Relaxed surfaces of FeMnWAl (F-43m)

Miller indices refer to the conventional cell with roughly a = 5.8 Å. A slab's termination, or an adsorbate's site, needn't be the most stable one. Unless it was free, the lattice is the bulk crystal's, which may come from another functional.

A (110) slab (7 Al, 7 Fe, 7 Mn and 7 W atoms), relaxed in r2SCAN:
28
Lattice="4.1132 0 0 0 5.817 0 0 0 27.0797" pbc="T T F"
Al 0 5.798 7.229
Mn 2.057 1.429 7.426
W 0 2.93 7.453
Fe 2.057 4.381 7.472
W 2.057 0 9.392
Fe 0 1.463 9.409
Al 2.057 2.901 9.44
Mn 0 4.353 9.417
Al 0 0.003 11.485
Mn 2.057 1.458 11.489
W 0 2.911 11.487
Fe 2.057 4.364 11.487
W 2.057 0 13.54
Fe 0 1.456 13.54
Al 2.057 2.909 13.54
Mn 0 4.364 13.54
Al 0 0.003 15.594
Mn 2.057 1.458 15.591
W 0 2.911 15.593
Fe 2.057 4.364 15.593
Al 2.057 2.901 17.64
W 2.057 0 17.688
Fe 0 1.463 17.671
Mn 0 4.353 17.662
W 0 2.93 19.627
Fe 2.057 4.381 19.608
Mn 2.057 1.429 19.654
Al 0 5.798 19.85

A (111) slab (5 Al, 5 Fe, 5 Mn and 5 W atoms), relaxed in r2SCAN with the first 8 atoms held:
20
Lattice="4.1132 0 0 -2.0566 3.5622 0 0 0 30.6926" pbc="T T F"
Fe 0 0 12.408
W 0 2.375 13.247
Mn 2.057 1.187 14.087
Al 0 0 14.926
Fe 0 2.375 15.766
W 2.057 1.187 16.606
Mn 0 0 17.445
Al 0 2.375 18.285
Mn 0 0 7.546
Al 0 2.375 8.246
Fe 2.057 1.187 9.034
W 0 0 9.851
Mn 0 2.375 10.762
Al 2.057 1.187 11.557
Fe 2.057 1.187 19.155
W 0 0 19.943
Mn 0 2.375 20.855
Al 2.057 1.187 21.759
Fe 0 0 22.423
W 0 2.375 23.132

A (331) slab (8 Al, 8 Fe, 8 Mn and 8 W atoms), relaxed in r2SCAN with the first 12 atoms held:
32
Lattice="4.1132 0 0 2.0566 8.9646 0 0 0 25.0824" pbc="T T F"
W 4.113 3.775 10.706
Mn 2.057 2.359 11.04
Al 4.113 0.944 11.374
Fe 4.113 8.493 11.707
W 2.057 7.077 12.041
Mn 4.113 5.662 12.374
Al 2.057 4.246 12.708
Fe 4.113 2.831 13.042
W 2.057 1.415 13.375
Mn 0 0 13.709
Al 4.113 7.549 14.043
Fe 2.057 6.134 14.376
Al 2.057 8.921 7.449
Fe 4.113 7.518 7.865
W 2.057 6.137 8.14
Mn 4.113 4.683 8.441
Al 2.057 3.238 8.594
Fe 4.113 1.901 9.102
W 2.057 0.524 9.276
Mn 2.057 7.98 9.733
Al 4.113 6.603 10.073
Fe 2.057 5.187 10.367
W 4.113 4.756 14.748
Mn 2.057 3.315 15.046
Al 4.113 1.878 15.35
Fe 2.057 0.481 15.76
W 2.057 8.037 16.016
Mn 4.113 6.622 16.357
Al 2.057 5.232 16.847
Fe 4.113 3.759 16.924
W 2.057 2.399 17.212
Mn 4.113 0.987 17.637

A (311) slab (7 Al, 7 Fe, 7 Mn and 7 W atoms), relaxed in r2SCAN with the first 10 atoms held:
28
Lattice="4.1132 0 0 -2.0566 6.821 0 0 0 26.5787" pbc="T T F"
Al 2.057 4.341 11.316
Mn 2.057 1.86 11.755
W 0 6.201 12.193
Fe 0 3.721 12.632
Al 0 1.24 13.07
Mn 2.057 5.581 13.509
W 2.057 3.1 13.947
Fe 2.057 0.62 14.386
Al 0 4.961 14.824
Mn 0 2.48 15.262
Fe 0 6.174 7.624
Al 0 3.754 7.828
Mn 0 1.237 8.334
W 2.057 5.569 8.657
Fe 2.057 3.118 9.143
Al 2.057 0.65 9.587
Mn 0 4.974 10.03
W 0 2.482 10.385
Fe 2.057 6.808 10.883
W 2.057 6.811 15.669
Fe 2.057 4.357 16.122
Al 2.057 1.881 16.537
Mn 0 6.232 17.049
W 0 3.702 17.532
Fe 0 1.141 17.947
Al 2.057 5.462 18.407
Mn 2.057 2.968 18.658
W 2.057 0.551 19.013
